Relaxed structures from a DFT study of Cr on Ir's site at the 1/2⟨110⟩ 60° dislocation in Ir (Fm-3m)

They can include metastable forms and reference structures, such as a clean host or a free molecule. Learned potentials proposed many of the starting structures, and made any amorphous part.

The defect in the dipole's cell (CrIr629), relaxed in PBEsol with the first 429 atoms held:
630
Lattice="41.2196 0 -0.6772 1.2199 26.5685 0.7014 0 0 8.1259" pbc="T T T"
Ir 34.02 0.874 -0.262
Ir 29.19 1.041 -0.292
Ir 24.336 1.26 -0.314
Ir 38.848 0.854 -0.192
Ir 35.643 3.057 -0.193
Ir 30.854 3.17 -0.224
Ir 26.027 3.374 -0.24
Ir 32.51 5.323 -0.163
Ir 27.737 5.492 -0.171
Ir 22.82 5.698 -0.175
Ir 40.429 3.069 -0.131
Ir 37.247 5.254 -0.142
Ir 34.148 7.5 -0.118
Ir 38.822 7.468 -0.115
Ir 29.502 7.641 -0.119
Ir 24.94 7.872 -0.109
Ir 20.484 8.04 -0.073
Ir 35.735 9.694 -0.085
Ir 40.367 9.702 -0.11
Ir 31.114 9.81 -0.072
Ir 26.536 10.019 -0.053
Ir 37.292 11.902 -0.063
Ir 38.824 14.131 -0.053
Ir 40.341 16.377 -0.074
Ir 41.806 18.627 -0.056
Ir 16.011 7.983 0.024
Ir 32.693 11.983 -0.032
Ir 28.119 12.183 -0.007
Ir 34.266 14.157 0.003
Ir 29.71 14.351 0.036
Ir 35.823 16.353 0.028
Ir 31.289 16.51 0.081
Ir 37.31 18.581 0.092
Ir 32.864 18.65 0.14
Ir 28.342 18.902 0.157
Ir 35.217 20.875 0.216
Ir 30.177 21.048 0.21
Ir 11.497 7.925 0.259
Ir 40.238 20.882 0.269
Ir 36.831 23.016 0.337
Ir 31.897 23.159 0.285
Ir 27.056 23.379 0.269
Ir 28.732 25.497 0.338
Ir 8.376 9.992 0.387
Ir 5.27 12.09 0.448
Ir 6.76 14.384 0.36
Ir 3.665 16.476 0.445
Ir 38.463 25.213 0.425
Ir 33.594 25.281 0.363
Ir 2.274 7.549 0.544
Ir 6.922 7.704 0.468
Ir 3.773 9.811 0.503
Ir 2.172 14.21 0.516
Ir 41.779 23.073 0.463
Ir 2.463 0.949 0.604
Ir 3.997 3.19 0.607
Ir 0.762 5.301 0.563
Ir 5.506 5.436 0.586
Ir 0.671 11.952 0.553
Ir 7.292 1.122 0.678
Ir 8.803 3.365 0.669
Ir 10.305 5.602 0.677
Ir 13.699 3.519 0.879
Ir 21.9 1.357 1.022
Ir 18.641 3.585 1.041
Ir 36.431 0.846 1.119
Ir 31.609 0.943 1.074
Ir 26.766 1.15 1.052
Ir 33.252 3.097 1.143
Ir 28.447 3.265 1.122
Ir 23.597 3.489 1.104
Ir 15.245 5.711 1.092
Ir 38.034 3.048 1.187
Ir 34.88 5.274 1.2
Ir 39.614 5.263 1.228
Ir 30.131 5.398 1.186
Ir 25.317 5.599 1.183
Ir 20.22 5.746 1.175
Ir 36.484 7.469 1.239
Ir 41.159 7.496 1.235
Ir 31.819 7.558 1.235
Ir 27.206 7.746 1.238
Ir 18.258 8.008 1.315
Ir 22.705 7.995 1.259
Ir 33.421 9.737 1.276
Ir 38.051 9.682 1.26
Ir 28.818 9.905 1.289
Ir 24.265 10.141 1.319
Ir 34.992 11.925 1.309
Ir 39.591 11.913 1.266
Ir 30.401 12.073 1.334
Ir 36.546 14.123 1.334
Ir 41.104 14.159 1.255
Ir 38.084 16.353 1.338
Ir 3.972 20.985 1.343
Ir 2.131 25.277 1.271
Ir 25.842 12.299 1.363
Ir 31.987 14.239 1.375
Ir 27.432 14.466 1.405
Ir 33.558 16.403 1.414
Ir 39.549 18.618 1.397
Ir 5.482 23.209 1.39
Ir 6.988 25.452 1.382
Ir 13.752 7.978 1.495
Ir 29.015 16.632 1.451
Ir 35.088 18.574 1.476
Ir 30.62 18.785 1.506
Ir 32.638 20.94 1.566
Ir 37.769 20.859 1.583
Ir 27.77 21.151 1.564
Ir 29.471 23.274 1.63
Ir 9.222 7.81 1.74
Ir 10.664 10.097 1.656
Ir 7.565 12.187 1.735
Ir 5.95 16.577 1.71
Ir 39.316 23.04 1.737
Ir 34.341 23.053 1.656
Ir 36.027 25.218 1.743
Ir 31.159 25.386 1.703
Ir 26.309 25.604 1.682
Ir 6.079 9.893 1.807
Ir 4.466 14.286 1.794
Ir 40.907 25.24 1.843
Ir 0.049 0.886 1.904
Ir 1.602 3.119 1.934
Ir 3.131 5.362 1.928
Ir 4.603 7.618 1.871
Ir 1.461 9.747 1.895
Ir 2.972 12.011 1.86
Ir 1.386 16.41 1.887
Ir 2.84 18.652 1.851
Ir 4.875 1.031 1.997
Ir 6.399 3.274 1.99
Ir 7.892 5.521 1.958
Ir 11.224 3.461 2.081
Ir 16.165 3.555 2.34
Ir 12.782 5.647 2.277
Ir 34.02 0.874 2.447
Ir 29.19 1.041 2.416
Ir 24.336 1.26 2.395
Ir 21.138 3.581 2.435
Ir 1.477 20.935 2.418
Ir 38.848 0.854 2.517
Ir 35.643 3.057 2.515
Ir 30.854 3.17 2.485
Ir 26.027 3.374 2.469
Ir 32.51 5.323 2.546
Ir 27.737 5.492 2.538
Ir 17.706 5.741 2.507
Ir 22.82 5.698 2.534
Ir 40.429 3.069 2.577
Ir 37.247 5.254 2.567
Ir 34.148 7.5 2.59
Ir 38.822 7.468 2.594
Ir 29.502 7.641 2.589
Ir 24.94 7.872 2.6
Ir 20.484 8.04 2.636
Ir 35.735 9.694 2.624
Ir 40.367 9.702 2.598
Ir 31.114 9.81 2.636
Ir 37.292 11.902 2.645
Ir 40.341 16.377 2.635
Ir 16.011 7.983 2.732
Ir 26.536 10.019 2.656
Ir 32.693 11.983 2.677
Ir 28.119 12.183 2.702
Ir 38.824 14.131 2.655
Ir 34.266 14.157 2.712
Ir 29.71 14.351 2.745
Ir 35.823 16.353 2.737
Ir 41.806 18.627 2.653
Ir 3.046 23.114 2.665
Ir 4.559 25.355 2.693
Ir 31.289 16.51 2.79
Ir 37.31 18.581 2.8
Ir 32.864 18.65 2.849
Ir 28.342 18.902 2.866
Ir 35.217 20.875 2.925
Ir 30.177 21.048 2.919
Ir 11.497 7.925 2.968
Ir 40.238 20.882 2.977
Ir 36.831 23.016 3.045
Ir 31.897 23.159 2.993
Ir 27.056 23.379 2.977
Ir 28.732 25.497 3.046
Ir 8.376 9.992 3.096
Ir 6.76 14.384 3.069
Ir 5.106 18.754 3.079
Ir 38.463 25.213 3.134
Ir 33.594 25.281 3.072
Ir 6.922 7.704 3.177
Ir 3.773 9.811 3.212
Ir 5.27 12.09 3.156
Ir 2.172 14.21 3.225
Ir 3.665 16.476 3.154
Ir 41.779 23.073 3.171
Ir 2.463 0.949 3.312
Ir 3.997 3.19 3.316
Ir 0.762 5.301 3.272
Ir 5.506 5.436 3.295
Ir 2.274 7.549 3.253
Ir 0.671 11.952 3.262
Ir 7.292 1.122 3.386
Ir 8.803 3.365 3.377
Ir 10.305 5.602 3.386
Ir 13.699 3.519 3.587
Ir 21.9 1.357 3.731
Ir 18.641 3.585 3.749
Ir 36.431 0.846 3.828
Ir 31.609 0.943 3.783
Ir 26.766 1.15 3.761
Ir 28.447 3.265 3.831
Ir 23.597 3.489 3.813
Ir 15.245 5.711 3.801
Ir 38.034 3.048 3.895
Ir 33.252 3.097 3.852
Ir 34.88 5.274 3.908
Ir 39.614 5.263 3.937
Ir 30.131 5.398 3.894
Ir 25.317 5.599 3.892
Ir 20.22 5.746 3.883
Ir 36.484 7.469 3.947
Ir 41.159 7.496 3.944
Ir 31.819 7.558 3.943
Ir 27.206 7.746 3.947
Ir 18.258 8.008 4.023
Ir 22.705 7.995 3.968
Ir 33.421 9.737 3.985
Ir 38.051 9.682 3.968
Ir 28.818 9.905 3.998
Ir 24.265 10.141 4.028
Ir 34.992 11.925 4.018
Ir 39.591 11.913 3.974
Ir 30.401 12.073 4.043
Ir 36.546 14.123 4.043
Ir 41.104 14.159 3.963
Ir 38.084 16.353 4.047
Ir 2.131 25.277 3.98
Ir 25.842 12.299 4.071
Ir 31.987 14.239 4.084
Ir 27.432 14.466 4.114
Ir 33.558 16.403 4.122
Ir 39.549 18.618 4.106
Ir 3.972 20.985 4.051
Ir 5.482 23.209 4.098
Ir 6.988 25.452 4.091
Ir 13.752 7.978 4.203
Ir 29.015 16.632 4.16
Ir 35.088 18.574 4.184
Ir 30.62 18.785 4.215
Ir 32.638 20.94 4.275
Ir 37.769 20.859 4.292
Ir 27.77 21.151 4.273
Ir 29.471 23.274 4.339
Ir 9.222 7.81 4.449
Ir 10.664 10.097 4.365
Ir 7.565 12.187 4.444
Ir 5.95 16.577 4.419
Ir 39.316 23.04 4.446
Ir 34.341 23.053 4.365
Ir 31.159 25.386 4.411
Ir 26.309 25.604 4.39
Ir 6.079 9.893 4.516
Ir 4.466 14.286 4.503
Ir 36.027 25.218 4.452
Ir 0.049 0.886 4.613
Ir 1.602 3.119 4.642
Ir 3.131 5.362 4.637
Ir 4.603 7.618 4.579
Ir 1.461 9.747 4.604
Ir 2.972 12.011 4.569
Ir 1.386 16.41 4.595
Ir 2.84 18.652 4.56
Ir 40.907 25.24 4.552
Ir 4.875 1.031 4.705
Ir 6.399 3.274 4.699
Ir 7.892 5.521 4.667
Ir 11.224 3.461 4.79
Ir 16.165 3.555 5.048
Ir 12.782 5.647 4.985
Ir 29.19 1.041 5.125
Ir 24.336 1.26 5.103
Ir 21.138 3.581 5.144
Ir 1.477 20.935 5.127
Ir 34.02 0.874 5.156
Ir 38.848 0.854 5.226
Ir 35.643 3.057 5.224
Ir 30.854 3.17 5.194
Ir 26.027 3.374 5.178
Ir 27.737 5.492 5.246
Ir 17.706 5.741 5.216
Ir 22.82 5.698 5.243
Ir 40.429 3.069 5.286
Ir 32.51 5.323 5.254
Ir 37.247 5.254 5.275
Ir 34.148 7.5 5.299
Ir 38.822 7.468 5.302
Ir 29.502 7.641 5.298
Ir 24.94 7.872 5.308
Ir 20.484 8.04 5.344
Ir 35.735 9.694 5.333
Ir 40.367 9.702 5.307
Ir 31.114 9.81 5.345
Ir 40.341 16.377 5.343
Ir 16.011 7.983 5.441
Ir 26.536 10.019 5.365
Ir 37.292 11.902 5.354
Ir 32.693 11.983 5.385
Ir 28.119 12.183 5.411
Ir 38.824 14.131 5.364
Ir 34.266 14.157 5.42
Ir 35.823 16.353 5.446
Ir 41.806 18.627 5.361
Ir 3.046 23.114 5.374
Ir 4.559 25.355 5.402
Ir 29.71 14.351 5.454
Ir 31.289 16.51 5.499
Ir 37.31 18.581 5.509
Ir 32.864 18.65 5.557
Ir 28.342 18.902 5.574
Ir 35.217 20.875 5.634
Ir 30.177 21.048 5.628
Ir 11.497 7.925 5.676
Ir 40.238 20.882 5.686
Ir 31.897 23.159 5.702
Ir 27.056 23.379 5.686
Ir 8.376 9.992 5.804
Ir 6.76 14.384 5.778
Ir 5.106 18.754 5.788
Ir 36.831 23.016 5.754
Ir 38.463 25.213 5.842
Ir 33.594 25.281 5.78
Ir 28.732 25.497 5.755
Ir 6.922 7.704 5.885
Ir 3.773 9.811 5.921
Ir 5.27 12.09 5.865
Ir 2.172 14.21 5.933
Ir 3.665 16.476 5.862
Ir 41.779 23.073 5.88
Ir 2.463 0.949 6.021
Ir 3.997 3.19 6.024
Ir 0.762 5.301 5.981
Ir 5.506 5.436 6.003
Ir 2.274 7.549 5.961
Ir 0.671 11.952 5.971
Ir 7.292 1.122 6.095
Ir 8.803 3.365 6.086
Ir 10.305 5.602 6.094
Ir 13.699 3.519 6.296
Ir 21.9 1.357 6.439
Ir 36.431 0.846 6.537
Ir 31.609 0.943 6.492
Ir 26.766 1.15 6.47
Ir 28.447 3.265 6.539
Ir 23.597 3.489 6.521
Ir 18.641 3.585 6.458
Ir 15.245 5.711 6.509
Ir 38.034 3.048 6.604
Ir 33.252 3.097 6.561
Ir 34.88 5.274 6.617
Ir 39.614 5.263 6.645
Ir 30.131 5.398 6.603
Ir 25.317 5.599 6.6
Ir 20.22 5.746 6.592
Ir 36.484 7.469 6.656
Ir 41.159 7.496 6.652
Ir 31.819 7.558 6.652
Ir 27.206 7.746 6.655
Ir 18.258 8.008 6.732
Ir 22.705 7.995 6.677
Ir 33.421 9.737 6.694
Ir 38.051 9.682 6.677
Ir 28.818 9.905 6.707
Ir 24.265 10.141 6.737
Ir 34.992 11.925 6.726
Ir 39.591 11.913 6.683
Ir 41.104 14.159 6.672
Ir 2.131 25.277 6.689
Ir 30.401 12.073 6.752
Ir 25.842 12.299 6.78
Ir 36.546 14.123 6.752
Ir 31.987 14.239 6.792
Ir 27.432 14.466 6.823
Ir 33.558 16.403 6.831
Ir 38.084 16.353 6.755
Ir 39.549 18.618 6.814
Ir 3.972 20.985 6.76
Ir 5.482 23.209 6.807
Ir 6.988 25.452 6.799
Ir 13.752 7.978 6.912
Ir 29.015 16.632 6.869
Ir 35.088 18.574 6.893
Ir 30.62 18.785 6.923
Ir 32.638 20.94 6.983
Ir 37.769 20.859 7.001
Ir 27.77 21.151 6.981
Ir 29.471 23.274 7.048
Ir 10.664 10.097 7.074
Ir 5.95 16.577 7.128
Ir 34.341 23.053 7.074
Ir 31.159 25.386 7.12
Ir 26.309 25.604 7.099
Ir 9.222 7.81 7.158
Ir 6.079 9.893 7.224
Ir 7.565 12.187 7.153
Ir 4.466 14.286 7.211
Ir 39.316 23.04 7.155
Ir 36.027 25.218 7.16
Ir 0.049 0.886 7.322
Ir 3.131 5.362 7.346
Ir 4.603 7.618 7.288
Ir 1.461 9.747 7.313
Ir 2.972 12.011 7.277
Ir 1.386 16.41 7.304
Ir 2.84 18.652 7.269
Ir 40.907 25.24 7.261
Ir 4.875 1.031 7.414
Ir 1.602 3.119 7.351
Ir 6.399 3.274 7.407
Ir 7.892 5.521 7.376
Ir 11.224 3.461 7.498
Ir 12.782 5.647 7.694
Ir 16.165 3.555 7.757
Ir 1.477 20.935 7.836
Ir 21.138 3.581 7.852
Ir 17.706 5.741 7.925
Ir 3.046 23.114 8.083
Ir 4.559 25.355 8.11
Ir 5.106 18.754 8.497
Ir 21.997 10.23 -0.011
Ir 23.564 12.404 0.024
Ir 17.473 10.246 0.075
Ir 19.003 12.488 0.069
Ir 25.145 14.57 0.064
Ir 15.954 14.689 0.14
Ir 20.55 14.699 0.091
Ir 26.727 16.74 0.108
Ir 22.114 16.89 0.12
Ir 12.946 10.179 0.213
Ir 14.444 12.433 0.158
Ir 11.352 14.571 0.23
Ir 23.71 19.074 0.159
Ir 25.381 21.241 0.207
Ir 9.859 12.287 0.304
Ir 23.892 25.694 0.313
Ir 12.148 1.301 0.775
Ir 17.028 1.386 0.948
Ir 19.732 10.262 1.379
Ir 21.283 12.471 1.398
Ir 22.85 14.65 1.431
Ir 15.215 10.219 1.491
Ir 16.725 12.469 1.462
Ir 13.654 14.64 1.535
Ir 18.252 14.701 1.462
Ir 24.426 16.827 1.469
Ir 15.175 16.897 1.513
Ir 19.795 16.926 1.482
Ir 12.036 19.035 1.533
Ir 26.034 19.001 1.512
Ir 21.384 19.122 1.508
Ir 8.79 21.142 1.482
Ir 13.545 21.281 1.504
Ir 18.268 21.347 1.531
Ir 10.292 23.387 1.457
Ir 15.079 23.525 1.511
Ir 11.821 25.628 1.455
Ir 12.154 12.373 1.579
Ir 9.054 14.484 1.645
Ir 10.549 16.769 1.584
Ir 7.401 18.868 1.625
Ir 16.707 19.133 1.557
Ir 23.004 21.306 1.555
Ir 24.652 23.468 1.613
Ir 19.864 23.554 1.581
Ir 16.653 25.741 1.566
Ir 21.482 25.748 1.647
Ir 9.72 1.217 2.072
Ir 14.584 1.353 2.225
Ir 19.468 1.397 2.348
Ir 21.996 10.231 2.698
Ir 23.564 12.404 2.733
Ir 17.474 10.247 2.784
Ir 19.004 12.486 2.779
Ir 25.145 14.571 2.773
Ir 20.547 14.699 2.8
Ir 26.726 16.741 2.816
Ir 22.113 16.893 2.829
Ir 6.397 21.054 2.808
Ir 11.172 21.218 2.85
Ir 7.889 23.301 2.781
Ir 12.693 23.46 2.838
Ir 9.408 25.544 2.773
Ir 12.946 10.178 2.921
Ir 14.445 12.433 2.866
Ir 11.351 14.572 2.938
Ir 15.954 14.69 2.851
Ir 12.863 16.843 2.899
Ir 17.476 16.953 2.869
Ir 9.713 18.96 2.924
Ir 14.403 19.096 2.891
Ir 19.012 19.142 2.884
Ir 23.713 19.074 2.869
Ir 25.381 21.241 2.915
Ir 15.917 21.302 2.891
Ir 20.631 21.34 2.901
Ir 17.473 23.547 2.906
Ir 14.234 25.698 2.859
Ir 9.859 12.287 3.013
Ir 8.245 16.679 2.994
Ir 22.257 23.528 2.953
Ir 23.892 25.694 3.022
Ir 19.068 25.761 2.969
Ir 12.147 1.303 3.485
Ir 17.028 1.385 3.657
Ir 19.732 10.259 4.088
Ir 21.283 12.47 4.106
Ir 22.849 14.651 4.139
Ir 15.216 10.22 4.199
Ir 16.726 12.473 4.171
Ir 13.649 14.63 4.242
Ir 18.249 14.711 4.174
Ir 24.426 16.828 4.177
Ir 15.189 16.923 4.221
Ir 19.799 16.924 4.19
Ir 12.044 19.034 4.245
Ir 26.036 19.001 4.222
Cr 16.707 19.129 4.219
Ir 21.376 19.123 4.22
Ir 8.79 21.141 4.19
Ir 13.542 21.282 4.213
Ir 18.246 21.321 4.237
Ir 10.293 23.387 4.165
Ir 15.085 23.517 4.223
Ir 11.822 25.628 4.164
Ir 12.155 12.374 4.288
Ir 10.55 16.77 4.292
Ir 7.399 18.868 4.335
Ir 23.001 21.305 4.263
Ir 24.651 23.467 4.322
Ir 19.871 23.562 4.288
Ir 16.652 25.738 4.273
Ir 9.054 14.484 4.354
Ir 21.481 25.747 4.356
Ir 9.72 1.217 4.781
Ir 14.584 1.353 4.933
Ir 19.467 1.397 5.056
Ir 21.996 10.231 5.407
Ir 23.564 12.404 5.442
Ir 17.474 10.246 5.491
Ir 19.004 12.486 5.486
Ir 25.145 14.571 5.481
Ir 20.547 14.699 5.508
Ir 26.726 16.741 5.525
Ir 22.113 16.892 5.538
Ir 17.477 16.953 5.538
Ir 6.397 21.055 5.517
Ir 7.889 23.301 5.489
Ir 12.693 23.46 5.547
Ir 9.408 25.544 5.481
Ir 12.946 10.178 5.63
Ir 14.445 12.433 5.576
Ir 11.351 14.572 5.648
Ir 15.954 14.691 5.554
Ir 12.862 16.843 5.602
Ir 9.713 18.96 5.631
Ir 14.403 19.096 5.559
Ir 19.013 19.141 5.553
Ir 23.713 19.074 5.575
Ir 11.172 21.218 5.558
Ir 25.381 21.241 5.623
Ir 15.915 21.303 5.561
Ir 20.631 21.339 5.605
Ir 17.473 23.547 5.61
Ir 14.234 25.698 5.565
Ir 9.859 12.287 5.722
Ir 8.245 16.679 5.702
Ir 22.257 23.528 5.662
Ir 23.893 25.694 5.731
Ir 19.068 25.761 5.679
Ir 12.149 1.301 6.195
Ir 17.028 1.386 6.366
Ir 19.732 10.262 6.798
Ir 21.283 12.47 6.815
Ir 22.85 14.651 6.847
Ir 15.215 10.219 6.908
Ir 16.725 12.469 6.879
Ir 13.654 14.64 6.948
Ir 18.251 14.702 6.885
Ir 24.426 16.827 6.886
Ir 15.175 16.897 6.929
Ir 19.795 16.927 6.9
Ir 26.033 19.001 6.932
Ir 16.708 19.13 6.881
Ir 21.385 19.122 6.932
Ir 8.79 21.142 6.899
Ir 13.545 21.28 6.924
Ir 18.268 21.347 6.947
Ir 10.292 23.387 6.873
Ir 15.079 23.525 6.934
Ir 11.821 25.628 6.872
Ir 12.154 12.373 6.997
Ir 10.548 16.768 7.001
Ir 7.401 18.868 7.045
Ir 12.035 19.035 6.956
Ir 23.005 21.306 6.971
Ir 24.652 23.468 7.031
Ir 19.864 23.553 6.994
Ir 16.653 25.741 6.982
Ir 9.054 14.483 7.063
Ir 21.482 25.748 7.064
Ir 9.718 1.217 7.489
Ir 14.584 1.352 7.642
Ir 19.468 1.397 7.765
Ir 6.395 21.056 8.225
Ir 7.888 23.301 8.198
Ir 9.408 25.544 8.19
Ir 12.862 16.844 8.313
Ir 17.485 16.929 8.267
Ir 9.716 18.96 8.341
Ir 14.379 19.096 8.288
Ir 19.037 19.139 8.281
Ir 11.169 21.22 8.266
Ir 15.906 21.324 8.288
Ir 20.633 21.339 8.316
Ir 12.689 23.461 8.255
Ir 17.472 23.547 8.321
Ir 14.236 25.695 8.275
Ir 8.245 16.679 8.411
Ir 22.256 23.528 8.371
Ir 19.069 25.76 8.387

The defect in the perfect supercell (CrIr242), relaxed in PBEsol with the first 39 atoms held:
243
Lattice="21.1117 0 1.3543 11.7287 19.9043 1.3543 0 0 8.1259" pbc="T T T"
Ir 7.037 6.635 1.354
Ir 8.601 8.846 1.354
Ir 7.819 4.423 2.709
Ir 9.383 6.635 2.709
Ir 6.255 8.846 2.709
Ir 10.947 8.846 2.709
Ir 25.021 8.846 2.709
Ir 17.202 11.058 2.709
Ir 21.894 11.058 2.709
Ir 18.766 13.27 2.709
Ir 20.33 15.481 2.709
Ir 7.037 6.635 4.063
Ir 8.601 8.846 4.063
Ir 19.548 11.058 4.063
Ir 21.112 13.27 4.063
Ir 7.819 4.423 5.417
Ir 9.383 6.635 5.417
Ir 6.255 8.846 5.417
Ir 10.947 8.846 5.417
Ir 25.021 8.846 5.417
Ir 17.202 11.058 5.417
Ir 21.894 11.058 5.417
Ir 18.766 13.27 5.417
Ir 20.33 15.481 5.417
Ir 7.037 6.635 6.772
Ir 8.601 8.846 6.772
Ir 19.548 11.058 6.772
Ir 21.112 13.27 6.772
Ir 7.819 4.423 8.126
Ir 9.383 6.635 8.126
Ir 6.255 8.846 8.126
Ir 10.947 8.846 8.126
Ir 25.021 8.846 8.126
Ir 17.202 11.058 8.126
Ir 21.894 11.058 8.126
Ir 18.766 13.27 8.126
Ir 20.33 15.481 8.126
Ir 19.548 11.058 9.48
Ir 21.112 13.27 9.48
Ir 16.451 0 1.335
Ir 17.994 2.18 1.335
Ir 2.349 0 1.357
Ir 7.035 0 1.355
Ir 11.73 0 1.353
Ir 3.907 2.212 1.353
Ir 8.602 2.211 1.354
Ir 13.297 2.209 1.354
Ir 5.473 4.423 1.354
Ir 10.165 4.423 1.354
Ir 14.86 4.42 1.354
Ir 11.729 6.634 1.354
Ir 16.421 6.633 1.353
Ir 13.293 8.846 1.354
Ir 10.164 11.058 1.354
Ir 14.856 11.059 1.354
Ir 11.728 13.271 1.354
Ir 13.289 15.485 1.354
Ir 4.688 0 2.709
Ir 9.385 0 2.71
Ir 14.071 0 2.712
Ir 18.767 0 2.662
Ir 1.559 2.207 2.708
Ir 6.254 2.212 2.708
Ir 10.947 2.212 2.708
Ir 15.646 2.206 2.709
Ir 20.326 2.206 2.707
Ir 3.126 4.422 2.708
Ir 12.512 4.423 2.708
Ir 17.2 4.426 2.712
Ir 21.89 4.419 2.706
Ir 4.691 6.634 2.708
Ir 14.075 6.633 2.708
Ir 18.767 6.633 2.708
Ir 23.456 6.633 2.708
Ir 15.64 8.844 2.71
Ir 20.33 8.847 2.709
Ir 7.819 11.058 2.709
Ir 12.51 11.061 2.71
Ir 26.585 11.058 2.709
Ir 9.382 13.271 2.708
Ir 14.074 13.271 2.708
Ir 23.458 13.27 2.709
Ir 28.15 13.271 2.709
Ir 10.948 15.478 2.712
Ir 15.637 15.482 2.708
Ir 25.022 15.483 2.71
Ir 29.715 15.489 2.707
Ir 12.503 17.698 2.71
Ir 17.201 17.693 2.709
Ir 21.894 17.692 2.709
Ir 26.592 17.697 2.707
Ir 31.267 17.723 2.69
Ir 2.349 0 4.06
Ir 7.035 0 4.062
Ir 11.733 0 4.063
Ir 16.428 0.002 4.062
Ir 21.104 -0.002 4.064
Ir 3.907 2.212 4.063
Ir 8.601 2.212 4.063
Ir 13.295 2.212 4.062
Ir 17.985 2.203 4.063
Ir 5.473 4.423 4.063
Ir 10.165 4.423 4.063
Ir 14.856 4.42 4.063
Ir 19.545 4.417 4.062
Ir 11.729 6.635 4.063
Ir 16.422 6.631 4.063
Ir 21.111 6.633 4.062
Ir 13.292 8.847 4.063
Ir 17.985 8.845 4.063
Ir 22.675 8.846 4.063
Ir 10.164 11.059 4.063
Ir 14.857 11.057 4.063
Ir 24.24 11.058 4.063
Ir 11.727 13.274 4.063
Ir 16.42 13.27 4.063
Ir 25.804 13.271 4.064
Ir 13.293 15.484 4.063
Ir 17.983 15.481 4.063
Ir 22.676 15.481 4.063
Ir 27.37 15.485 4.062
Ir 14.854 17.692 4.063
Ir 19.548 17.692 4.063
Ir 24.242 17.692 4.063
Ir 28.935 17.699 4.063
Ir 4.691 0 5.418
Ir 9.386 0 5.416
Ir 14.072 0 5.415
Ir 1.558 2.207 5.419
Ir 6.255 2.212 5.417
Ir 10.948 2.211 5.417
Ir 15.646 2.206 5.416
Ir 20.326 2.205 5.417
Ir 3.127 4.422 5.416
Ir 12.512 4.422 5.418
Ir 17.201 4.426 5.414
Ir 21.891 4.419 5.419
Ir 4.691 6.634 5.417
Ir 14.075 6.633 5.418
Ir 18.767 6.633 5.418
Ir 23.456 6.633 5.417
Ir 15.64 8.843 5.416
Ir 20.33 8.846 5.417
Ir 7.819 11.058 5.417
Ir 12.509 11.06 5.416
Ir 26.585 11.058 5.417
Ir 9.383 13.271 5.418
Ir 14.074 13.271 5.418
Ir 23.458 13.27 5.418
Ir 28.15 13.271 5.418
Ir 10.949 15.479 5.414
Ir 15.637 15.482 5.418
Ir 25.023 15.482 5.418
Ir 29.716 15.488 5.418
Ir 12.503 17.699 5.417
Ir 17.202 17.692 5.418
Ir 21.895 17.692 5.418
Ir 26.59 17.697 5.418
Ir 31.276 17.701 5.417
Ir 18.765 0 5.464
Ir 2.34 0.001 6.771
Ir 7.037 0 6.772
Ir 11.731 0 6.773
Ir 16.452 0 6.79
Ir 21.08 0 6.791
Ir 3.905 2.211 6.771
Ir 8.601 2.211 6.771
Ir 13.298 2.209 6.771
Ir 17.994 2.182 6.79
Ir 5.473 4.423 6.771
Ir 10.165 4.423 6.771
Ir 14.86 4.42 6.771
Ir 19.546 4.416 6.774
Ir 11.73 6.634 6.772
Ir 16.421 6.633 6.772
Ir 21.111 6.633 6.771
Ir 13.293 8.846 6.772
Ir 17.985 8.846 6.772
Ir 22.676 8.846 6.771
Ir 10.164 11.058 6.772
Ir 14.856 11.059 6.772
Ir 24.239 11.058 6.772
Ir 11.728 13.271 6.773
Ir 16.42 13.27 6.772
Ir 25.804 13.271 6.772
Ir 13.289 15.485 6.772
Ir 17.984 15.482 6.772
Ir 22.676 15.481 6.772
Ir 27.371 15.485 6.774
Ir 14.852 17.695 6.772
Ir 19.548 17.693 6.772
Ir 24.242 17.693 6.772
Ir 28.935 17.698 6.774
Ir 4.689 0 8.125
Ir 9.384 0 8.126
Ir 14.08 -0.001 8.126
Cr 18.766 0 8.126
Ir 1.558 2.207 8.123
Ir 6.255 2.212 8.125
Ir 10.948 2.211 8.126
Ir 15.643 2.209 8.125
Ir 20.307 2.179 8.125
Ir 3.127 4.422 8.126
Ir 12.512 4.422 8.126
Ir 17.205 4.417 8.126
Ir 21.897 4.428 8.125
Ir 4.691 6.635 8.126
Ir 14.076 6.633 8.126
Ir 18.766 6.63 8.126
Ir 23.456 6.633 8.126
Ir 15.639 8.846 8.126
Ir 20.33 8.846 8.126
Ir 7.819 11.058 8.126
Ir 12.51 11.058 8.126
Ir 26.586 11.059 8.126
Ir 9.383 13.274 8.126
Ir 14.074 13.271 8.126
Ir 23.458 13.27 8.126
Ir 28.151 13.271 8.126
Ir 10.944 15.487 8.126
Ir 15.637 15.483 8.126
Ir 25.022 15.483 8.126
Ir 29.715 15.489 8.129
Ir 12.506 17.696 8.126
Ir 17.201 17.693 8.126
Ir 21.895 17.693 8.127
Ir 26.592 17.697 8.129
Ir 31.267 17.724 8.145
Ir 21.08 0 9.461
Ir 19.546 4.416 9.477
Ir 21.11 6.633 9.48
Ir 17.985 8.846 9.48
Ir 22.675 8.846 9.48
Ir 24.241 11.06 9.48
Ir 16.42 13.27 9.48
Ir 25.805 13.272 9.481
Ir 17.984 15.482 9.48
Ir 22.676 15.482 9.481
Ir 27.364 15.477 9.481
Ir 14.851 17.695 9.481
Ir 19.548 17.693 9.481
Ir 24.244 17.694 9.481
Ir 28.954 17.726 9.481
